Relaxed structures from a DFT study of Sc on Si's site in SiO2 (P3221)

They can include metastable forms and reference structures, such as a clean host or a free molecule. Learned potentials proposed many of the starting structures, and made any amorphous part.

A periodic cell (O96ScSi47, net moment 1 μB), relaxed in HSE06:
144
Lattice="-12.2981 4.2602 0 -2.4596 -12.7805 0 7.3788 4.2602 10.8321" pbc="T T T"
Si -8.545 -6.26 0.018
Si -3.646 -6.219 0.003
Si -11.026 -2.044 0.009
Si -6.08 -2.015 0.002
Si -13.548 -6.042 0.122
Si -8.423 2.138 0.059
O -4.558 -10.22 0.637
O -12.009 -5.936 0.619
O -6.964 2.323 0.647
O -11.997 2.44 0.611
O -7.11 -6.005 0.693
O -2.199 -5.992 0.67
O -9.578 -1.777 0.664
O -4.628 -1.805 0.658
O -9.583 -6.75 1.149
O -2.16 -2.568 1.121
O -7.102 -2.512 1.143
O -4.649 -6.753 1.15
O -12.045 -2.528 1.162
O -4.5 1.697 1.174
O -9.527 1.802 1.161
O -2.106 -10.71 1.433
Si -11.037 -6.477 1.785
Si -6.085 -6.506 1.832
Si -1.193 -6.513 1.819
Si -8.549 -2.271 1.803
Si -3.592 -2.28 1.804
Si -5.951 1.882 1.829
Si -11.011 1.996 1.8
Si -3.638 -10.647 1.894
O -11.575 -7.864 2.411
O -11.456 0.598 2.442
O -1.665 0.708 2.45
O -6.604 -7.884 2.482
O -1.753 -7.862 2.492
O -9.057 -3.647 2.455
O -4.117 -3.618 2.526
O -6.489 0.518 2.485
O -3.473 -1.121 2.917
O 1.354 -1.128 2.932
O -5.949 3.036 2.938
O -10.948 -5.383 2.969
O -5.988 -5.383 2.983
O -1.054 -5.392 2.974
O -8.454 -1.141 2.952
O -3.723 -9.546 3.069
Si -7.546 -8.561 3.601
Si -9.975 -4.279 3.619
Si -0.097 -4.272 3.612
Si -7.504 -0.03 3.621
Si -2.571 0.025 3.592
Si -10.006 4.271 3.59
Si -2.677 -8.472 3.666
Si -5.074 -4.247 3.664
O -8.603 -7.495 4.183
O -1.003 -3.103 4.238
O -8.429 1.155 4.197
O -3.563 -7.322 4.341
O -10.866 -3.137 4.316
O -6.032 -3.116 4.301
O -3.54 1.114 4.278
O 1.359 1.126 4.269
O -9.021 -4.952 4.728
O -1.586 -0.59 4.708
O -9.056 3.625 4.723
O -1.713 -9.15 4.769
O 0.851 -4.889 4.761
O -6.642 -0.635 4.834
O -4.169 3.613 4.779
O -4.176 -4.859 4.852
Si -8.57 -6.369 5.34
Si 1.357 -6.255 5.449
Si -1.074 -1.959 5.375
Si -3.638 2.24 5.432
Si -8.524 2.254 5.379
Si 1.282 2.258 5.412
Si -3.654 -6.228 5.517
Si -6.05 -1.992 5.461
O -7.063 -6.281 5.874
O -4.565 -1.712 6.007
O 0.375 -1.732 6.033
O -7.076 2.491 6.039
O -2.185 -5.99 6.135
O -9.491 -1.755 6.114
O -2.189 2.499 6.082
O 2.738 2.503 6.053
O 2.783 -2.522 6.545
O -2.075 -2.415 6.538
O -7.099 5.998 6.544
O 0.312 -6.715 6.587
O -4.646 1.723 6.581
O 0.282 1.757 6.573
O -4.644 -6.772 6.669
O -7.004 -2.474 6.683
Si -6.19 -6.73 7.161
Si -1.139 -6.497 7.245
Si -3.551 -2.253 7.157
Si 1.342 -2.257 7.213
Si -6.107 1.95 7.214
Si -1.168 2 7.223
Si 3.758 2.013 7.202
Si -8.488 -2.233 7.29
O -4.052 -3.655 7.71
O -4.191 4.602 7.726
O -6.646 0.566 7.832
O -1.629 -7.897 7.878
O -8.986 -3.641 7.884
O 0.793 -3.624 7.87
O -1.678 0.63 7.881
O 3.248 0.645 7.877
O -6.416 -5.704 8.346
O 3.852 3.154 8.337
O -1.059 -5.402 8.426
O -3.521 -1.159 8.353
O 1.417 -1.144 8.376
O -6.079 3.006 8.433
O -1.066 3.127 8.376
O 3.828 -5.39 8.469
Sc -5.414 -4.211 8.925
Si 2.356 -8.533 9.016
Si -0.117 -4.254 9.046
Si -2.611 -0.022 9.023
Si 2.311 0.022 9.029
Si -5.095 4.152 8.989
Si -0.112 4.244 9.011
Si -7.563 0.065 9.065
O 3.78 -3.016 9.614
O 1.35 1.158 9.645
O -5.996 5.326 9.626
O 1.451 -7.373 9.669
O -1.06 -3.135 9.709
O -3.559 1.095 9.689
O -1.062 5.398 9.65
O -6.39 -2.887 9.845
O 0.811 -4.891 10.203
O -1.664 -0.63 10.177
O 3.215 -0.557 10.233
O -4.148 3.591 10.172
O 0.79 3.642 10.204
O 5.704 3.569 10.172
O -6.646 -0.367 10.324
O -4.029 -4.883 10.38
Si 1.378 -6.26 10.829
Si 6.224 2.18 10.785

A periodic cell (O96ScSi47, charge +1, net moment 2 μB), relaxed in HSE06:
144
Lattice="-12.2981 4.2602 0 -2.4596 -12.7805 0 7.3788 4.2602 10.8321" pbc="T T T"
Si -6.036 -10.548 0.013
Si -8.544 -6.266 0
Si -10.972 -1.982 0.028
Si -8.529 2.151 0.074
O -2.197 -5.996 0.637
O -4.645 -1.749 0.644
O -11.951 2.467 0.587
O -7.079 2.469 0.642
O -4.614 -10.245 0.693
O -7.11 -6.024 0.679
O -12.05 -5.806 0.723
O -9.535 -1.726 0.702
O -2.164 -11.085 0.975
O -4.641 -6.781 1.127
O -9.614 -6.721 1.117
O -7.085 -2.528 1.147
O -2.191 -2.449 1.123
O -4.614 1.743 1.141
O -12.017 -2.418 1.172
O -9.54 1.689 1.245
Si -3.556 -10.798 1.775
Si -6.078 -6.527 1.806
Si -1.188 -6.487 1.794
Si -11.036 -6.439 1.808
Si -8.521 -2.278 1.83
Si -3.652 -2.234 1.813
Si -6.055 1.972 1.803
Si -11.006 1.973 1.867
O -1.656 -7.877 2.449
O -11.603 -7.84 2.383
O -6.596 0.595 2.425
O -1.605 0.587 2.406
O -6.589 -7.911 2.451
O -9.057 -3.66 2.45
O -4.12 -3.613 2.479
O 0.693 -3.627 2.466
O -3.526 -1.1 2.943
O 1.343 -1.097 2.93
O -6.001 3.094 2.946
O -3.397 -9.727 2.957
O -10.914 -5.405 3.035
O -5.982 -5.399 2.951
O -1.159 -5.375 2.968
O -8.412 -1.186 3.012
Si -7.549 -8.527 3.59
Si -2.551 -8.527 3.618
Si -9.966 -4.256 3.642
Si -5.055 -4.274 3.626
Si -0.223 -4.268 3.649
Si -7.481 -0.027 3.624
Si -2.57 0.026 3.584
Si -9.987 4.29 3.593
O -8.543 -7.401 4.168
O -3.485 1.199 4.19
O -3.545 -7.439 4.26
O -10.873 -3.098 4.288
O -5.986 -3.14 4.288
O -1.126 -3.107 4.289
O -8.431 1.101 4.268
O 1.402 1.142 4.305
O -9.017 3.613 4.681
O -1.598 -9.116 4.779
O -9.028 -4.885 4.791
O -4.125 -4.927 4.765
O 0.737 -4.887 4.778
O -6.495 -0.614 4.754
O -1.674 -0.602 4.767
O -4.181 3.648 4.776
Si -8.535 -6.308 5.355
Si -3.626 -6.31 5.416
Si 1.295 -6.245 5.442
Si -6.052 -2.007 5.433
Si -1.155 -1.97 5.436
Si -8.519 2.255 5.393
Si -3.62 2.271 5.392
Si 1.33 2.281 5.45
O -7.041 -6.162 5.914
O -2.164 -6.057 6.044
O 0.313 -1.732 6.046
O -4.618 -1.826 6.131
O -9.579 -1.68 6.127
O -7.074 2.512 6.052
O -2.179 2.531 6.057
O 2.773 2.51 6.13
O 2.756 -2.464 6.55
O -4.628 1.705 6.521
O -7.052 5.981 6.546
O -4.614 -6.806 6.589
O 0.296 -6.774 6.593
O -7.114 -2.43 6.56
O -2.128 -2.45 6.629
O 0.287 1.806 6.581
Si -6.113 -6.627 7.15
Si -1.165 -6.519 7.216
Si -8.533 -2.172 7.243
Si 1.31 -2.23 7.216
Si -6.072 1.952 7.186
Si -1.175 2.032 7.214
Si 3.814 1.965 7.23
Si -3.582 -2.241 7.285
O -6.628 0.579 7.816
O -4.168 4.739 7.754
O -1.669 -7.889 7.896
O -8.985 -3.593 7.881
O 0.785 -3.609 7.858
O 3.283 0.599 7.884
O -1.693 0.653 7.856
O -3.911 -3.716 7.973
O -6.233 -5.552 8.321
O -1.098 -5.376 8.35
O -3.561 -1.097 8.409
O 1.378 -1.115 8.38
O -5.982 3.006 8.407
O -1.111 3.146 8.382
O 3.977 3.053 8.426
O 3.829 -5.374 8.46
Si 2.415 -8.546 9.008
Si -0.133 -4.269 9.007
Si -2.59 0.02 9.036
Si 2.298 0.031 9.032
Si -7.574 0.101 9.032
Si -5.034 4.164 8.977
Si -0.165 4.268 9.025
O -5.951 -2.721 9.516
O 3.776 -2.973 9.566
O 1.367 1.21 9.615
O -1.057 -3.166 9.719
O -3.512 1.14 9.728
O -5.99 5.287 9.668
O -1.116 5.43 9.657
O 1.501 -7.506 9.792
Sc -6.463 -4.52 9.833
O 0.826 -4.966 10.104
O -1.622 -0.627 10.145
O 6.016 3.591 10.052
O -4.067 3.651 10.159
O 0.731 3.667 10.224
O 3.183 -0.541 10.254
O -6.691 -0.346 10.317
O -4.451 -4.972 10.535
Si 3.724 -1.951 10.818
Si -6.063 -1.75 10.784
Si 6.22 2.135 10.804
Si 1.277 2.272 10.824

A periodic cell (O96ScSi47, charge -1), relaxed in HSE06:
144
Lattice="-12.2981 4.2602 0 -2.4596 -12.7805 0 7.3788 4.2602 10.8321" pbc="T T T"
Si -13.477 -6.264 0.004
Si -6.157 -10.326 0.057
Si -1.121 -2.026 0.071
O -4.637 -10.198 0.615
O -2.193 -6.069 0.644
O -4.573 -1.864 0.631
O -9.537 -1.792 0.64
O -11.905 2.337 0.628
O -7.034 2.579 0.629
O -12.036 -6.002 0.671
O -7.127 -5.998 0.677
O -9.578 -6.76 1.138
O -12.009 -2.5 1.147
O -7.063 -2.546 1.116
O -2.201 -10.999 1.152
O -4.667 -6.767 1.163
O -2.089 -2.625 1.24
O -9.438 1.709 1.169
O -4.575 2.001 1.347
Si -3.663 -10.738 1.776
Si -11.016 -6.5 1.814
Si -6.114 -6.515 1.822
Si -1.165 -6.526 1.795
Si -8.502 -2.27 1.786
Si -3.56 -2.318 1.807
Si -10.91 1.901 1.794
Si -6.088 2.112 1.85
O -6.602 0.696 2.407
O -11.532 -7.876 2.469
O -6.654 -7.875 2.49
O -1.657 -7.903 2.461
O -4.1 -3.679 2.477
O -9.033 -3.617 2.489
O -11.419 0.532 2.471
O -1.722 0.682 2.457
O -3.572 -9.619 2.943
O -1.093 -5.392 2.938
O -3.526 -1.155 2.931
O 1.423 -1.221 2.931
O -8.397 -1.124 2.916
O -10.916 -5.367 2.954
O -5.998 -5.402 2.986
O -6.137 3.197 3.043
Si -2.596 -8.533 3.609
Si -5.043 -4.279 3.631
Si -0.141 -4.273 3.594
Si -9.984 -4.243 3.635
Si -7.485 0.025 3.573
Si -2.622 -0.001 3.598
Si -10.009 4.217 3.589
Si -7.58 -8.495 3.658
O -1.064 -3.102 4.202
O 1.249 1.031 4.188
O -8.484 -7.358 4.329
O -3.484 -7.388 4.304
O -10.922 -3.106 4.284
O -5.957 -3.116 4.259
O -8.436 1.118 4.275
O -3.573 1.098 4.293
O -1.659 -9.214 4.727
O -6.473 -0.581 4.669
O -1.671 -0.628 4.746
O -9.072 -4.882 4.793
O -4.116 -4.902 4.797
O 0.73 -4.882 4.795
O -9.077 3.613 4.758
O -4.16 3.613 4.767
Si 1.274 2.158 5.343
Si 1.333 -6.227 5.434
Si -1.144 -2.007 5.384
Si -5.999 -1.947 5.37
Si -8.545 2.248 5.423
Si -3.641 2.241 5.426
Si -3.584 -6.269 5.461
Si -8.572 -6.241 5.491
O 2.773 2.272 5.886
O 0.307 -1.776 6.04
O -4.541 -1.736 6.021
O -9.489 -1.638 5.972
O -7.098 -6.012 6.099
O -2.143 -6.011 6.131
O -7.102 2.517 6.083
O -2.186 2.493 6.071
O -7.007 -2.348 6.538
O 0.281 1.729 6.538
O -4.626 -6.771 6.585
O 0.352 -6.705 6.627
O -2.133 -2.519 6.554
O 2.743 -2.525 6.572
O -4.646 1.763 6.592
O -7.107 6.014 6.64
Si -8.507 -2.243 7.126
Si -6.078 -6.516 7.237
Si -3.58 -2.253 7.208
Si 1.284 -2.303 7.213
Si 3.66 1.84 7.177
Si -6.097 2.016 7.241
Si -1.151 2.01 7.211
Si -1.104 -6.486 7.282
O -9.01 -3.655 7.589
O 3.191 0.377 7.716
O 0.754 -3.684 7.843
O -1.602 -7.893 7.88
O -4.127 -3.616 7.868
O -6.626 0.64 7.875
O -1.663 0.643 7.888
O -4.135 4.888 7.889
O 3.826 -5.425 8.347
O -1.033 3.143 8.349
O -5.978 -5.394 8.385
O 1.314 -1.235 8.421
O -3.508 -1.133 8.368
O 3.462 2.855 8.361
O -6.003 3.129 8.4
O -1.087 -5.375 8.455
Sc 2.137 -8.516 9.022
Si -5.05 -4.257 9.03
Si 2.301 -0.089 8.979
Si -7.558 -0.031 9.01
Si -2.612 0.025 9.032
Si -0.07 4.244 9.025
Si -5.079 4.279 9.049
Si -0.174 -4.193 9.066
O -1.134 -3.007 9.601
O 1.395 1.071 9.633
O -3.569 1.162 9.648
O 1.049 -7.086 9.708
O 3.793 -3.178 9.688
O -5.981 -3.132 9.694
O -6.02 5.404 9.691
O -0.994 5.387 9.682
O -4.119 -4.903 10.179
O 3.243 -0.672 10.155
O -6.6 -0.635 10.16
O -1.711 -0.56 10.236
O -4.131 3.65 10.199
O 0.835 3.578 10.176
O 0.719 -4.616 10.342
O 5.75 3.644 10.445
Si -1.19 -1.963 10.831
Si 3.73 -2.046 10.83
Si 1.354 2.187 10.797
Si -3.619 2.263 10.828
Si -1.097 6.516 10.825

A periodic cell (O96ScSi47, net moment 1 μB), relaxed in HSE06:
144
Lattice="-12.2981 4.2602 0 -2.4596 -12.7805 0 7.3788 4.2602 10.8321" pbc="T T T"
Si -6.026 -10.571 0.013
Si -8.541 -6.255 0.014
Si -13.475 -5.994 0.038
Si -10.993 -1.968 0.02
Si -6.062 -2.006 0.008
Si -8.478 2.153 0.135
O -4.575 -10.271 0.638
O -11.984 -5.872 0.63
O -4.593 -1.824 0.643
O -11.896 2.429 0.55
O -7.1 -5.985 0.674
O -2.196 -5.999 0.656
O -9.54 -1.739 0.664
O -6.967 2.285 0.663
O -4.646 -6.767 1.129
O -2.101 -2.52 1.131
O -2.107 -10.856 1.219
O -9.567 -6.723 1.161
O -7.075 -2.487 1.168
O -12.017 -2.445 1.17
O -4.502 1.649 1.202
O -9.473 1.57 1.284
Si -3.59 -10.716 1.832
Si -11.021 -6.453 1.792
Si -6.079 -6.496 1.812
Si -1.183 -6.5 1.806
Si -3.554 -2.267 1.796
Si -8.53 -2.248 1.813
Si -10.952 1.949 1.797
Si -5.965 1.862 1.832
O -1.684 -7.888 2.448
O -11.572 -7.82 2.428
O -9.048 -3.631 2.447
O -6.611 -7.865 2.468
O -4.056 -3.612 2.53
O 0.716 -3.632 2.457
O -6.49 0.504 2.512
O -1.591 0.663 2.472
O -5.96 -5.361 2.948
O -3.468 -1.101 2.906
O 1.38 -1.129 2.897
O -5.933 3.021 2.942
O -3.591 -9.602 2.996
O -10.948 -5.351 2.969
O -1.116 -5.408 2.994
O -8.476 -1.139 2.981
Si -7.552 -8.555 3.582
Si -2.613 -8.487 3.622
Si -9.969 -4.254 3.615
Si -0.173 -4.274 3.633
Si -5.049 -4.234 3.642
Si -7.538 -0.004 3.623
Si -2.557 0.027 3.597
Si -10.013 4.282 3.574
O -8.627 -7.496 4.15
O -8.453 1.183 4.205
O -3.532 -7.336 4.265
O -10.853 -3.11 4.312
O -6.005 -3.09 4.261
O -1.108 -3.146 4.301
O 1.336 1.131 4.256
O -3.502 1.152 4.254
O -9.026 -4.944 4.723
O -9.076 3.654 4.73
O -1.671 -9.129 4.762
O 0.794 -4.881 4.771
O -6.683 -0.607 4.842
O -1.654 -0.624 4.769
O -4.156 3.643 4.762
O -4.189 -4.871 4.853
Si -8.582 -6.374 5.31
Si -6.11 -1.98 5.426
Si -1.158 -2.002 5.427
Si -8.55 2.281 5.384
Si -3.633 2.269 5.416
Si 1.294 2.264 5.404
Si -3.656 -6.267 5.462
Si 1.322 -6.241 5.454
O -7.063 -6.3 5.811
O -4.634 -1.669 6.001
O -2.212 -6.002 6.123
O 0.276 -1.783 6.107
O -9.546 -1.709 6.145
O -7.108 2.522 6.059
O -2.194 2.525 6.092
O 2.749 2.49 6.054
O 2.74 -2.498 6.533
O -4.662 1.736 6.541
O -7.091 5.983 6.528
O -4.652 -6.821 6.602
O 0.275 -6.74 6.574
O -7.072 -2.488 6.611
O -2.2 -2.468 6.583
O 0.281 1.787 6.562
Si -6.196 -6.75 7.097
Si -1.168 -6.504 7.245
Si 1.315 -2.269 7.243
Si -3.636 -2.095 7.172
Si -6.112 1.965 7.202
Si -1.159 2.037 7.227
Si 3.77 1.99 7.2
Si -8.517 -2.226 7.28
O -4.21 4.596 7.684
O -6.646 0.572 7.808
O -1.664 -7.882 7.903
O -9.017 -3.632 7.873
O 0.825 -3.646 7.919
O -4.239 -3.434 7.927
O 3.241 0.625 7.868
O -1.657 0.653 7.879
O -6.415 -5.708 8.263
O -3.582 -1.012 8.338
O -1.083 -5.374 8.389
O 1.397 -1.141 8.391
O -6.056 2.995 8.445
O -1.066 3.135 8.398
O 3.885 3.106 8.357
O 3.848 -5.4 8.476
Si 2.368 -8.553 9.019
Si 2.304 0.022 9.033
Si -7.563 0.081 9.043
Si -2.594 0.053 9.039
Si -5.084 4.166 8.974
Si -0.127 -4.274 9.064
Si -0.137 4.269 9.06
Sc -5.408 -4.465 9.257
O 3.776 -3.003 9.586
O -6.162 -2.737 9.617
O -5.989 5.337 9.615
O 1.436 -7.427 9.689
O -1.052 -3.13 9.71
O -3.53 1.166 9.704
O 1.35 1.159 9.655
O -1.095 5.378 9.715
O 0.773 -4.946 10.22
O -1.676 -0.632 10.164
O 3.218 -0.553 10.232
O 0.814 3.645 10.208
O 5.786 3.589 10.154
O -4.117 3.652 10.161
O -6.641 -0.319 10.316
O -4.092 -4.949 10.527
Si 3.735 -1.959 10.821
Si 6.286 2.191 10.78

A periodic cell (O96ScSi47, charge +1, net moment 2 μB), relaxed in HSE06:
144
Lattice="-12.2981 4.2602 0 -2.4596 -12.7805 0 7.3788 4.2602 10.8321" pbc="T T T"
Si -8.53 -6.255 0.006
Si -3.647 -6.203 0.016
Si -11.011 -2.027 0.005
Si -6.079 -2.016 -0.001
Si -8.422 2.107 0.068
Si -13.534 -5.917 0.227
O -4.568 -10.243 0.629
O -12.002 -5.936 0.642
O -4.622 -1.808 0.649
O -11.997 2.478 0.597
O -7.103 -6.003 0.694
O -2.19 -5.993 0.667
O -9.568 -1.76 0.667
O -6.974 2.311 0.667
O -9.578 -6.762 1.129
O -2.16 -2.559 1.126
O -12.036 -2.529 1.148
O -7.096 -2.506 1.147
O -9.551 1.776 1.147
O -4.641 -6.739 1.166
O -4.506 1.691 1.178
O -2.137 -10.771 1.401
Si -10.999 -6.491 1.812
Si -6.085 -6.502 1.84
Si -1.181 -6.518 1.81
Si -8.542 -2.263 1.805
Si -3.602 -2.285 1.804
Si -5.952 1.876 1.847
Si -11.032 1.995 1.795
Si -3.691 -10.675 1.902
O -11.576 -7.869 2.406
O -1.729 -7.908 2.431
O -11.507 0.604 2.424
O -6.597 -7.889 2.476
O -9.055 -3.643 2.451
O -4.126 -3.626 2.523
O -6.48 0.513 2.509
O -1.674 0.681 2.464
O -3.494 -1.133 2.926
O 1.351 -1.126 2.922
O -5.947 3.039 2.944
O -10.93 -5.388 2.975
O -5.998 -5.385 2.997
O -1.055 -5.427 2.991
O -8.455 -1.139 2.961
O -3.69 -9.558 3.051
Si -7.541 -8.556 3.599
Si -2.648 -8.471 3.642
Si -9.963 -4.269 3.623
Si -0.113 -4.282 3.615
Si -7.507 -0.031 3.636
Si -2.593 0.003 3.612
Si -10.013 4.27 3.589
Si -5.08 -4.249 3.669
O -8.594 -7.48 4.174
O 1.352 1.141 4.242
O -8.429 1.162 4.201
O -3.524 -7.3 4.282
O -10.869 -3.136 4.311
O -6.034 -3.119 4.317
O -1.03 -3.128 4.254
O -3.545 1.116 4.278
O -9.015 -4.939 4.738
O 0.863 -4.882 4.749
O -1.61 -0.614 4.727
O -9.071 3.633 4.727
O -1.695 -9.139 4.754
O -4.161 3.622 4.778
O -4.179 -4.858 4.86
O -6.66 -0.641 4.86
Si -8.568 -6.362 5.339
Si 1.358 -6.25 5.439
Si -1.086 -1.982 5.39
Si -3.637 2.246 5.431
Si -8.526 2.264 5.38
Si 1.289 2.262 5.401
Si -3.636 -6.236 5.486
Si -6.052 -1.994 5.472
O -7.061 -6.268 5.882
O -4.566 -1.712 6.018
O 0.367 -1.75 6.034
O -7.076 2.525 6.028
O 2.747 2.496 6.037
O -2.18 -5.994 6.126
O -9.481 -1.758 6.099
O -2.185 2.499 6.074
O -7.093 5.994 6.542
O -4.629 -6.821 6.619
O 0.321 -6.703 6.587
O 2.791 -2.516 6.552
O -2.083 -2.438 6.563
O -4.647 1.734 6.58
O 0.286 1.762 6.556
O -6.986 -2.475 6.723
Si -6.164 -6.763 7.126
Si -1.134 -6.497 7.241
Si 1.343 -2.261 7.213
Si -3.553 -2.233 7.17
Si -6.11 1.979 7.198
Si -1.161 2 7.213
Si 3.759 2.004 7.193
Si -8.495 -2.237 7.279
O -4.191 4.598 7.722
O -4.09 -3.618 7.766
O -6.674 0.591 7.798
O -1.621 -7.899 7.87
O -8.981 -3.64 7.892
O 0.807 -3.635 7.869
O -1.671 0.625 7.867
O 3.243 0.639 7.867
O -6.333 -5.722 8.328
O 3.851 3.145 8.33
O -1.066 -5.398 8.42
O -3.531 -1.146 8.37
O 1.412 -1.149 8.378
O -6.081 3.011 8.438
O -1.059 3.123 8.369
O 3.833 -5.4 8.472
Sc -5.385 -4.265 8.944
Si 2.341 -8.536 9.01
Si -0.116 -4.255 9.038
Si -2.598 -0.006 9.022
Si 2.306 0.022 9.023
Si -7.589 0.094 9.018
Si -5.095 4.157 8.991
Si -0.102 4.239 9.002
O 3.774 -3.028 9.643
O 1.346 1.157 9.642
O -5.987 5.345 9.62
O -1.055 5.398 9.639
O 1.434 -7.378 9.66
O -1.055 -3.126 9.694
O -3.545 1.112 9.684
O -6.513 -2.831 9.925
O 0.802 -4.894 10.203
O -1.662 -0.624 10.179
O 3.221 -0.553 10.224
O -6.594 -0.365 10.245
O -4.147 3.606 10.175
O 0.794 3.644 10.202
O 5.713 3.586 10.165
O -4.067 -4.908 10.431
Si 1.354 -6.269 10.822
Si 6.216 2.189 10.786

A periodic cell (O96ScSi47, charge -1), relaxed in HSE06:
144
Lattice="-12.2981 4.2602 0 -2.4596 -12.7805 0 7.3788 4.2602 10.8321" pbc="T T T"
Si -8.558 -6.265 0.009
Si -3.649 -6.225 0.004
Si -11.027 -2.046 0.004
Si -6.079 -1.999 0.001
Si -13.536 -6.067 0.062
Si -8.5 2.232 0.076
O -4.575 -10.203 0.634
O -12.016 -5.94 0.62
O -9.572 -1.808 0.649
O -4.618 -1.794 0.645
O -6.986 2.337 0.634
O -11.952 2.396 0.635
O -7.116 -6.004 0.675
O -2.207 -5.999 0.682
O -4.659 -6.761 1.143
O -2.144 -2.547 1.122
O -9.579 -6.741 1.157
O -12.046 -2.508 1.168
O -7.09 -2.501 1.152
O -9.468 1.634 1.245
O -4.519 1.706 1.173
O -2.117 -10.781 1.352
Si -11.042 -6.48 1.781
Si -6.097 -6.501 1.819
Si -1.195 -6.516 1.827
Si -8.544 -2.267 1.8
Si -3.583 -2.271 1.791
Si -10.939 1.941 1.811
Si -5.991 1.899 1.799
Si -3.629 -10.67 1.855
O -1.683 0.695 2.412
O -6.613 -7.877 2.475
O -1.736 -7.876 2.495
O -11.56 -7.84 2.462
O -9.037 -3.644 2.465
O -4.113 -3.619 2.494
O -6.5 0.53 2.475
O -11.48 0.58 2.481
O -10.952 -5.361 2.947
O 1.393 -1.156 2.936
O -8.472 -1.134 2.944
O -3.478 -1.126 2.922
O -5.955 3.038 2.936
O -3.678 -9.584 3.048
O -5.997 -5.367 2.959
O -1.079 -5.404 2.991
Si -7.549 -8.565 3.594
Si -9.975 -4.275 3.614
Si -0.124 -4.281 3.636
Si -5.065 -4.244 3.64
Si -7.52 -0.014 3.599
Si -2.566 0.024 3.578
Si -10.001 4.258 3.603
Si -2.661 -8.496 3.663
O -8.59 -7.492 4.193
O -8.443 1.157 4.207
O -3.565 -7.359 4.334
O -10.864 -3.131 4.311
O -6.002 -3.106 4.289
O -1.038 -3.118 4.264
O -3.517 1.116 4.281
O 1.346 1.097 4.297
O -9.037 -4.956 4.731
O -1.553 -0.583 4.673
O -1.701 -9.168 4.772
O -4.154 -4.884 4.798
O 0.804 -4.904 4.8
O -6.648 -0.622 4.801
O -9.051 3.631 4.751
O -4.158 3.612 4.763
Si -8.564 -6.364 5.348
Si -6.046 -1.968 5.439
Si -1.08 -1.949 5.375
Si -3.626 2.247 5.429
Si 1.278 2.239 5.43
Si -8.523 2.252 5.389
Si 1.335 -6.271 5.466
Si -3.654 -6.243 5.496
O -7.066 -6.25 5.89
O 0.378 -1.737 6.026
O -4.57 -1.639 5.977
O -7.073 2.483 6.045
O -2.18 -6.014 6.104
O -9.521 -1.753 6.136
O -2.183 2.515 6.088
O 2.733 2.492 6.076
O -2.088 -2.35 6.543
O -7.098 5.988 6.544
O -4.648 -6.768 6.645
O 0.293 -6.771 6.59
O 2.786 -2.521 6.559
O -7.027 -2.446 6.632
O -4.637 1.734 6.577
O 0.273 1.761 6.596
Si -3.588 -2.244 7.131
Si -6.179 -6.682 7.182
Si -1.159 -6.517 7.242
Si 1.339 -2.255 7.213
Si -6.096 1.956 7.218
Si -1.178 2.015 7.246
Si 3.768 2.009 7.216
Si -8.482 -2.228 7.287
O -4.091 -3.655 7.595
O -4.189 4.635 7.722
O -6.625 0.575 7.848
O -1.674 -7.894 7.894
O -8.98 -3.635 7.885
O 0.791 -3.618 7.873
O -1.706 0.638 7.881
O 3.256 0.642 7.893
O -6.377 -5.667 8.365
O -1.06 -5.395 8.39
O -3.553 -1.166 8.352
O 1.411 -1.135 8.373
O -6.065 3.024 8.426
O -1.083 3.128 8.405
O 3.886 3.142 8.354
O 3.832 -5.377 8.46
Si 2.39 -8.537 9.03
Sc -5.242 -4.258 9.027
Si -0.132 -4.258 9.035
Si -2.639 -0.032 9.016
Si 2.307 0.023 9.037
Si -5.078 4.17 8.985
Si -7.554 0.065 9.071
Si -0.16 4.278 9.054
O 3.784 -3.009 9.606
O -5.984 5.33 9.638
O 1.465 -7.394 9.686
O -1.062 -3.132 9.699
O -6.331 -2.827 9.712
O -3.585 1.082 9.692
O 1.349 1.16 9.654
O -1.101 5.402 9.696
O 0.799 -4.904 10.184
O -1.681 -0.636 10.166
O 3.208 -0.561 10.24
O -4.137 3.587 10.16
O 0.789 3.648 10.204
O 5.754 3.577 10.181
O -6.66 -0.357 10.347
O -4.09 -4.878 10.449
Si 1.362 -6.266 10.829
Si 6.273 2.186 10.802
